Relaxed structures from a DFT study of these cases:
- rutile TiO2 with 2 Al for Ti and 1 O vacancy in 12 formula units; lowest arrangement found, stress-free
- anatase TiO2 with 2 Al for Ti and 1 O vacancy in 12 formula units; lowest arrangement found, stress-free
- α-PbO2-type TiO2 with 2 Al for Ti and 1 O vacancy in 12 formula units; lowest arrangement found, stress-free
- corundum Al2O3; stress-free

They can include metastable forms, forms that only their symmetry keeps from distorting, and reference structures, such as a clean host or a free molecule. Many lattices were held, and may come from another functional. Learned potentials proposed many of the starting structures, and made any amorphous part.

A crystal, started in the rutile structure (Al2Ti10O23), loosely relaxed in PBEsol with the lattice free:
{"group": "P2", "cell": {"a": 6.377, "b": 6.537, "c": 8.826, "beta": 90.04}, "sites": [["Al", "1a", 0, 0.0534, 0], ["Al", "1b", 0, 0.4985, 0.5], ["O", "1a", 0, 0.3322, 0], ["O", "1c", 0.5, 0.2018, 0], ["O", "1c", 0.5, 0.8071, 0], ["O", "2e", 0.0009, 0.2941, 0.6549], ["O", "2e", 0.0016, 0.685, 0.6641], ["O", "2e", 0.1891, 0.0007, 0.1576], ["O", "2e", 0.1898, 0.9999, 0.8427], ["O", "2e", 0.1958, 0.9908, 0.4987], ["O", "2e", 0.299, 0.5076, 0.1654], ["O", "2e", 0.2994, 0.5074, 0.8347], ["O", "2e", 0.3015, 0.5042, 0.4996], ["O", "2e", 0.4993, 0.8084, 0.6688], ["O", "2e", 0.4998, 0.2001, 0.6683], ["Ti", "1c", 0.5, 0.4937, 0], ["Ti", "1d", 0.5, 0.0233, 0.5], ["Ti", "2e", 0.0002, 0.465, 0.8072], ["Ti", "2e", 0.0177, 0.9722, 0.6705], ["Ti", "2e", 0.487, 0.996, 0.1651], ["Ti", "2e", 0.5, 0.5139, 0.6632]]}

A crystal, started in the rutile structure (Al2Ti10O23), loosely relaxed in PBEsol with the lattice free:
{"group": "Pm", "cell": {"a": 6.5, "b": 6.391, "c": 8.838, "beta": 90.36}, "sites": [["Al", "1b", 0.5088, 0.5, 0.3428], ["Al", "1b", 0.5241, 0.5, 0.6392], ["O", "1a", 0.1908, 0, 0.5011], ["O", "1a", 0.1934, 0, 0.8345], ["O", "1a", 0.1942, 0, 0.1642], ["O", "1a", 0.8006, 0, 0.8322], ["O", "1a", 0.803, 0, 0.1637], ["O", "1a", 0.8034, 0, 0.5015], ["O", "1b", 0.3117, 0.5, 0.5005], ["O", "1b", 0.3144, 0.5, 0.1727], ["O", "1b", 0.655, 0.5, 0.8259], ["O", "1b", 0.7063, 0.5, 0.1777], ["O", "1b", 0.7119, 0.5, 0.4931], ["O", "2c", 0.0011, 0.309, 0.9926], ["O", "2c", 0.0053, 0.308, 0.6756], ["O", "2c", 0.0101, 0.304, 0.3301], ["O", "2c", 0.4931, 0.2029, 0.6661], ["O", "2c", 0.4944, 0.2032, 0.9962], ["O", "2c", 0.4993, 0.1986, 0.333], ["Ti", "1a", 0.0037, 0, 0.0047], ["Ti", "1a", 0.4905, 0, 0.509], ["Ti", "1a", 0.496, 0, 0.1807], ["Ti", "1a", 0.4996, 0, 0.8374], ["Ti", "1a", 0.9892, 0, 0.339], ["Ti", "1a", 0.9995, 0, 0.6726], ["Ti", "1b", 0.0171, 0.5, 0.5001], ["Ti", "1b", 0.0255, 0.5, 0.1672], ["Ti", "1b", 0.5256, 0.5, 0.0299], ["Ti", "1b", 0.935, 0.5, 0.8311]]}

A crystal, started in the rutile structure (Al2Ti10O23), relaxed in PBEsol with the lattice free:
{"group": "Pm", "cell": {"a": 6.538, "b": 6.384, "c": 8.811, "beta": 90.02}, "sites": [["Al", "1a", 0.5207, 0, 0.3119], ["Al", "1a", 0.5208, 0, 0.6862], ["O", "1a", 0.3115, 0, 0.8248], ["O", "1a", 0.3116, 0, 0.1727], ["O", "1a", 0.6463, 0, 0.4989], ["O", "1a", 0.7076, 0, 0.8357], ["O", "1a", 0.7077, 0, 0.1624], ["O", "1b", 0.188, 0.5, 0.1688], ["O", "1b", 0.1891, 0.5, 0.4998], ["O", "1b", 0.1891, 0.5, 0.8298], ["O", "1b", 0.7971, 0.5, 0.4992], ["O", "1b", 0.7986, 0.5, 0.1671], ["O", "1b", 0.7991, 0.5, 0.8323], ["O", "2c", 0.0104, 0.1952, 0.9991], ["O", "2c", 0.4903, 0.2958, 0.3329], ["O", "2c", 0.4916, 0.2957, 0.6637], ["O", "2c", 0.4931, 0.3036, 0.999], ["O", "2c", 0.9972, 0.1918, 0.6571], ["O", "2c", 0.9979, 0.1914, 0.3414], ["Ti", "1a", 0.0321, 0, 0.8314], ["Ti", "1a", 0.0321, 0, 0.1676], ["Ti", "1a", 0.5331, 0, 0.9991], ["Ti", "1a", 0.9268, 0, 0.4994], ["Ti", "1b", 0.4845, 0.5, 0.8398], ["Ti", "1b", 0.487, 0.5, 0.1786], ["Ti", "1b", 0.4969, 0.5, 0.5094], ["Ti", "1b", 0.9827, 0.5, 0.0032], ["Ti", "1b", 0.995, 0.5, 0.6684], ["Ti", "1b", 0.9993, 0.5, 0.3372]]}

A crystal, started in the rutile structure (Al2Ti10O23), relaxed in r2SCAN+rVV10 with the lattice free:
{"group": "Pm", "cell": {"a": 6.519, "b": 6.37, "c": 8.832, "beta": 90.01}, "sites": [["Al", "1a", 0.5201, 0, 0.6864], ["Al", "1a", 0.5202, 0, 0.3127], ["O", "1a", 0.3117, 0, 0.8253], ["O", "1a", 0.3118, 0, 0.1735], ["O", "1a", 0.6456, 0, 0.4995], ["O", "1a", 0.7071, 0, 0.8349], ["O", "1a", 0.7073, 0, 0.1641], ["O", "1b", 0.1886, 0.5, 0.1691], ["O", "1b", 0.1888, 0.5, 0.8305], ["O", "1b", 0.1894, 0.5, 0.5], ["O", "1b", 0.7971, 0.5, 0.4998], ["O", "1b", 0.7989, 0.5, 0.8323], ["O", "1b", 0.799, 0.5, 0.1676], ["O", "2c", 0.0101, 0.1954, 0.9996], ["O", "2c", 0.4905, 0.2954, 0.3338], ["O", "2c", 0.4909, 0.2953, 0.6646], ["O", "2c", 0.4937, 0.3037, 0.9996], ["O", "2c", 0.9981, 0.1918, 0.6574], ["O", "2c", 0.9984, 0.1916, 0.342], ["Ti", "1a", 0.0315, 0, 0.8317], ["Ti", "1a", 0.0316, 0, 0.1679], ["Ti", "1a", 0.5331, 0, 0.9996], ["Ti", "1a", 0.9267, 0, 0.4997], ["Ti", "1b", 0.4852, 0.5, 0.8368], ["Ti", "1b", 0.4879, 0.5, 0.1762], ["Ti", "1b", 0.4955, 0.5, 0.5066], ["Ti", "1b", 0.9837, 0.5, 0.0008], ["Ti", "1b", 0.9952, 0.5, 0.6661], ["Ti", "1b", 0.9985, 0.5, 0.335]]}

A crystal, started in the rutile structure (Al2Ti10O23), relaxed in LDA with the lattice free:
{"group": "Pm", "cell": {"a": 6.472, "b": 6.329, "c": 8.745, "beta": 90.0}, "sites": [["Al", "1a", 0.5203, 0, 0.3128], ["Al", "1a", 0.5204, 0, 0.687], ["O", "1a", 0.3119, 0, 0.8271], ["O", "1a", 0.3119, 0, 0.1725], ["O", "1a", 0.6467, 0, 0.4999], ["O", "1a", 0.7091, 0, 0.8362], ["O", "1a", 0.7091, 0, 0.1636], ["O", "1b", 0.1886, 0.5, 0.1688], ["O", "1b", 0.1888, 0.5, 0.8309], ["O", "1b", 0.189, 0.5, 0.5], ["O", "1b", 0.7964, 0.5, 0.4998], ["O", "1b", 0.7982, 0.5, 0.8324], ["O", "1b", 0.7982, 0.5, 0.1676], ["O", "2c", 0.01, 0.1956, 0.9998], ["O", "2c", 0.4903, 0.2958, 0.3342], ["O", "2c", 0.4907, 0.2957, 0.665], ["O", "2c", 0.4935, 0.3038, 0.9999], ["O", "2c", 0.9986, 0.1921, 0.6577], ["O", "2c", 0.9988, 0.192, 0.342], ["Ti", "1a", 0.03, 0, 0.832], ["Ti", "1a", 0.03, 0, 0.1679], ["Ti", "1a", 0.531, 0, 0.9999], ["Ti", "1a", 0.9278, 0, 0.4999], ["Ti", "1b", 0.4874, 0.5, 0.8347], ["Ti", "1b", 0.4882, 0.5, 0.1737], ["Ti", "1b", 0.4937, 0.5, 0.5042], ["Ti", "1b", 0.9866, 0.5, 0.0007], ["Ti", "1b", 0.9949, 0.5, 0.6663], ["Ti", "1b", 0.996, 0.5, 0.3348]]}

A crystal, started in the columbite structure (2 Al, 23 O and 10 Ti atoms), loosely relaxed in PBEsol with the lattice free:
35
Lattice="4.5358 -0.0462 -4.8862 4.4664 5.4302 -0.0126 4.5429 -5.5047 4.8412" pbc="T T T"
Ti 4.532 0.855 -3.655
Ti 6.745 3.637 -3.649
O 5.603 -0.711 -2.803
O 5.759 2.037 -2.84
O 7.832 -2.167 -2.07
O 8.093 0.553 -2.112
O 3.485 0.649 -2.032
O 7.799 3.334 -2.032
Ti 11.208 1.677 -1.361
Ti 6.813 1.667 -1.261
Ti 4.612 -1.001 -1.157
Ti 8.86 -0.993 -1.02
O 5.812 -2.146 -0.369
O 10.244 -2.122 -0.447
O 10.023 0.531 -0.446
O 1.047 0.635 -0.399
O 5.733 3.336 -0.414
O 5.544 0.638 -0.349
O 7.897 -3.518 0.311
O 12.539 -0.759 0.349
O 7.889 -0.747 0.431
O 7.812 2.037 0.365
O 3.237 2.157 0.355
O 3.606 -0.634 0.505
Al 6.969 -2.21 1.096
Al 4.376 1.01 1.099
Ti 2.279 -1.794 1.187
Ti 9.019 0.924 1.247
O 5.75 -3.302 1.983
O 10.055 -0.685 1.999
O 5.69 1.966 1.985
O 7.768 -2.091 2.734
O 7.951 0.569 2.778
Ti 6.813 -3.708 3.649
Ti 9.02 -1.048 3.608

A crystal, started in the columbite structure (2 Al, 23 O and 10 Ti atoms), loosely relaxed in PBEsol with the lattice free:
35
Lattice="4.5345 -0.0517 -4.9033 4.4582 5.4231 -0.0127 4.5335 -5.4966 4.8447" pbc="T T T"
Ti 6.668 3.672 -3.652
Ti 4.556 0.837 -3.615
O 5.762 2.05 -2.866
O 5.595 -0.724 -2.843
O 7.843 -2.158 -2.072
O 8.069 0.54 -2.114
O 3.48 0.641 -2.053
O 7.801 3.316 -2.073
Ti 11.274 1.593 -1.31
Ti 4.647 -1.012 -1.188
Ti 6.878 1.746 -1.234
Ti 8.843 -0.992 -1.001
O 10.222 -2.141 -0.459
O 5.813 -2.133 -0.385
O 9.998 0.537 -0.439
O 1.041 0.632 -0.398
O 5.554 0.619 -0.395
O 5.732 3.332 -0.422
O 7.902 -3.511 0.308
O 12.501 -0.766 0.32
O 3.233 2.165 0.308
O 7.802 2.018 0.373
O 3.611 -0.665 0.485
O 7.88 -0.729 0.458
Al 6.934 -2.219 1.09
Ti 4.371 1.058 1.058
Ti 2.321 -1.863 1.198
Al 8.996 0.823 1.212
O 5.727 -3.35 1.945
O 10.023 -0.655 1.984
O 5.708 1.985 2.01
O 7.728 -2.088 2.734
O 7.953 0.579 2.766
Ti 6.674 -3.725 3.528
Ti 8.959 -1.044 3.623

A crystal, started in the columbite structure (2 Al, 23 O and 10 Ti atoms), loosely relaxed in PBEsol with the lattice free:
35
Lattice="4.5399 -0.0734 -4.8938 4.4479 5.4146 -0.0031 4.5537 -5.5049 4.8247" pbc="T T T"
O 8.078 4.748 -4.427
Ti 6.715 3.623 -3.691
O 5.738 2.012 -2.876
O 7.781 -2.101 -2.144
O 3.563 0.584 -2.126
O 7.952 0.556 -2.126
O 7.793 3.306 -2.096
Ti 9.003 -1.052 -1.251
Ti 11.261 1.602 -1.347
Ti 6.8 1.702 -1.258
Ti 4.352 -0.956 -1.015
O 10.285 -2.2 -0.475
O 5.725 -2.068 -0.457
O 5.487 0.585 -0.456
O 10.059 0.556 -0.442
O 1.058 0.671 -0.374
O 5.768 3.342 -0.376
O 7.824 -3.338 0.258
O 7.855 1.943 0.306
O 3.385 -0.685 0.444
O 8.011 -0.697 0.356
O 3.271 2.096 0.355
Ti 8.971 -4.445 1.01
Al 6.936 3.25 1.096
Ti 6.685 -1.777 1.173
Al 9.027 0.746 1.156
Ti 4.448 0.995 1.193
O 5.782 -3.424 1.95
O 10.078 -0.717 1.983
O 5.534 -0.617 2.02
O 5.687 2.164 1.961
O 7.824 -2.141 2.777
O 7.987 0.62 2.768
Ti 6.814 -3.716 3.472
Ti 9.112 -1.044 3.645

A crystal, started in the columbite structure (2 Al, 23 O and 10 Ti atoms), loosely relaxed in PBEsol with the lattice free:
35
Lattice="4.5408 0.0612 -4.8845 4.5811 5.5237 -0.031 4.4299 -5.4265 4.8504" pbc="T T T"
Ti 6.828 3.849 -3.652
Ti 4.598 1.042 -3.602
O 5.579 -0.572 -2.84
O 5.819 2.19 -2.848
O 8.09 0.729 -2.052
O 7.877 3.501 -2.057
O 7.839 -1.949 -2.031
O 3.523 0.702 -2.027
Ti 9.232 -0.8 -1.496
Ti 4.578 -0.907 -1.223
Ti 6.876 1.908 -1.194
Ti 11.302 1.867 -1.222
O 10.232 -1.94 -0.401
O 1.053 0.655 -0.364
O 5.628 0.716 -0.404
O 10.009 0.755 -0.377
O 5.816 3.465 -0.425
O 5.797 -1.98 -0.346
O 12.479 -0.459 0.325
O 7.78 -3.223 0.413
O 3.517 -0.585 0.4
O 7.861 2.114 0.408
O 3.353 2.188 0.397
Ti 2.321 -1.766 1.221
Ti 4.587 1.056 1.155
Al 6.62 -2.064 1.292
Al 9.139 1.117 1.295
O 5.678 -0.593 1.941
O 9.929 -0.488 1.912
O 5.667 -3.299 2.131
O 5.761 2.181 2.062
O 7.759 -1.98 2.755
O 7.996 0.768 2.76
Ti 8.919 -0.874 3.594
Ti 6.688 -3.652 3.712

A crystal, started in the columbite structure (2 Al, 23 O and 10 Ti atoms), loosely relaxed in PBEsol with the lattice free:
35
Lattice="4.4903 -0.0509 -4.8406 4.4437 5.4043 0.0139 4.6362 -5.5511 4.9183" pbc="T T T"
Ti 4.279 0.849 -3.716
Al 6.724 3.498 -3.64
O 5.638 2.046 -2.881
O 5.524 -0.592 -2.721
O 7.826 -2.16 -1.996
O 3.438 0.628 -2.005
O 7.978 0.589 -1.977
O 7.749 3.249 -1.979
Ti 6.576 1.696 -1.425
Ti 11.359 1.555 -1.238
Ti 9.125 -1.058 -1.101
Ti 4.46 -1.017 -1.123
O 1.017 0.619 -0.371
O 10.312 -2.19 -0.299
O 5.71 -2.134 -0.33
O 5.539 0.609 -0.34
O 10.062 0.559 -0.293
O 5.803 3.245 -0.309
O 7.858 -3.438 0.396
O 3.265 2.093 0.432
O 12.543 -0.844 0.497
O 3.491 -0.695 0.473
O 8.051 -0.66 0.507
Ti 6.764 -1.844 1.249
Ti 4.45 0.951 1.232
Ti 2.172 -1.672 1.403
Al 9.329 0.461 1.402
O 5.834 2.031 1.996
O 5.81 -3.487 2.073
O 5.599 -0.678 2.114
O 10.212 -0.89 2.174
O 8.112 0.535 2.836
O 7.865 -2.185 2.88
Ti 6.807 -3.733 3.639
Ti 9.18 -1.166 3.755

A crystal, started in the columbite structure (2 Al, 23 O and 10 Ti atoms), relaxed in PBEsol with the lattice free:
35
Lattice="4.4961 -0.0327 -4.87 4.4768 5.4201 0.0188 4.5703 -5.4806 4.9019" pbc="T T T"
Ti 6.723 3.583 -3.67
Ti 4.768 0.547 -3.508
O 5.661 -0.782 -2.782
O 5.717 2.03 -2.823
O 7.788 -2.189 -2.022
O 3.515 0.582 -2.045
O 7.968 0.598 -2.03
O 7.786 3.329 -2.03
Ti 11.062 1.68 -1.461
Ti 8.928 -1.025 -1.16
Ti 6.743 1.682 -1.199
Ti 4.482 -1.058 -1.058
O 10.236 -2.152 -0.379
O 5.512 0.578 -0.354
O 10.054 0.581 -0.363
O 1.007 0.674 -0.404
O 5.734 3.371 -0.371
O 5.85 -2.207 -0.336
O 7.992 -0.746 0.437
O 12.517 -0.671 0.444
O 7.808 2.043 0.422
O 3.274 2.066 0.378
O 3.483 -0.693 0.452
Al 2.314 -1.951 1.175
Al 4.408 0.815 1.193
Ti 9.042 0.903 1.264
Ti 6.647 -1.696 1.365
O 5.646 2.047 1.942
O 5.876 -3.394 1.98
O 10.081 -0.698 2.07
O 5.517 -0.553 2.093
O 7.836 -2.131 2.81
O 7.993 0.617 2.848
Ti 6.922 -3.711 3.695
Ti 9.124 -1.016 3.701

A crystal, started in the columbite structure (2 Al, 23 O and 10 Ti atoms), loosely relaxed in r2SCAN+rVV10 with the lattice free:
35
Lattice="4.488 -0.0283 -4.8739 4.4744 5.4225 0.0191 4.5552 -5.4723 4.9043" pbc="T T T"
Ti 6.721 3.589 -3.669
Ti 4.759 0.56 -3.512
O 5.65 -0.771 -2.79
O 5.702 2.038 -2.818
O 7.773 -2.183 -2.036
O 3.507 0.578 -2.043
O 7.954 0.606 -2.036
O 7.777 3.33 -2.031
Ti 11.043 1.69 -1.466
Ti 8.907 -1.016 -1.169
Ti 6.731 1.69 -1.192
Ti 4.465 -1.045 -1.057
O 10.211 -2.147 -0.38
O 10.039 0.585 -0.365
O 1.008 0.671 -0.404
O 5.727 3.374 -0.364
O 5.833 -2.2 -0.338
O 5.503 0.581 -0.345
O 7.974 -0.733 0.431
O 12.487 -0.651 0.441
O 3.277 2.065 0.382
O 7.795 2.059 0.425
O 3.472 -0.686 0.457
Al 2.304 -1.943 1.177
Al 4.402 0.82 1.197
Ti 9.032 0.915 1.258
Ti 6.637 -1.688 1.36
O 5.636 2.054 1.942
O 5.863 -3.386 1.98
O 10.067 -0.684 2.072
O 5.507 -0.546 2.09
O 7.824 -2.127 2.81
O 7.977 0.619 2.845
Ti 6.904 -3.7 3.702
Ti 9.105 -1.005 3.701

A crystal, started in the columbite structure (2 Al, 23 O and 10 Ti atoms), loosely relaxed in LDA with the lattice free:
35
Lattice="4.462 -0.0287 -4.8357 4.4451 5.3706 0.0167 4.5272 -5.4235 4.8637" pbc="T T T"
Ti 6.678 3.549 -3.647
Ti 4.723 0.549 -3.483
O 5.615 -0.769 -2.758
O 5.667 2.021 -2.806
O 7.724 -2.166 -2.011
O 3.488 0.572 -2.025
O 7.906 0.597 -2.017
O 7.725 3.298 -2.02
Ti 10.977 1.671 -1.455
Ti 8.858 -1.003 -1.16
Ti 6.687 1.68 -1.19
Ti 4.448 -1.041 -1.053
O 10.159 -2.126 -0.389
O 5.466 0.574 -0.352
O 9.974 0.577 -0.363
O 1.001 0.668 -0.4
O 5.693 3.34 -0.371
O 5.807 -2.187 -0.337
O 7.93 -0.729 0.431
O 12.411 -0.646 0.433
O 7.748 2.029 0.414
O 3.252 2.054 0.377
O 3.453 -0.682 0.451
Al 2.292 -1.929 1.168
Al 4.372 0.812 1.184
Ti 8.972 0.893 1.249
Ti 6.596 -1.676 1.349
O 5.599 2.035 1.922
O 5.824 -3.356 1.965
O 10 -0.68 2.05
O 5.475 -0.535 2.077
O 7.776 -2.109 2.781
O 7.931 0.608 2.828
Ti 6.853 -3.667 3.664
Ti 9.043 -0.995 3.667

A crystal, started in the corundum structure (Al2O3), relaxed in PBEsol with the lattice free:
{"group": "R-3c", "cell": {"a": 4.775, "c": 13.017}, "sites": [["Al", "12c", 0, 0, 0.1479], ["O", "18e", 0, 0.3058, 0.25]]}

A crystal, started in the corundum structure (Al2O3), loosely relaxed in LDA with the lattice free:
{"group": "R-3c", "cell": {"a": 4.739, "c": 12.913}, "sites": [["Al", "12c", 0, 0, 0.148], ["O", "18e", 0, 0.3056, 0.25]]}
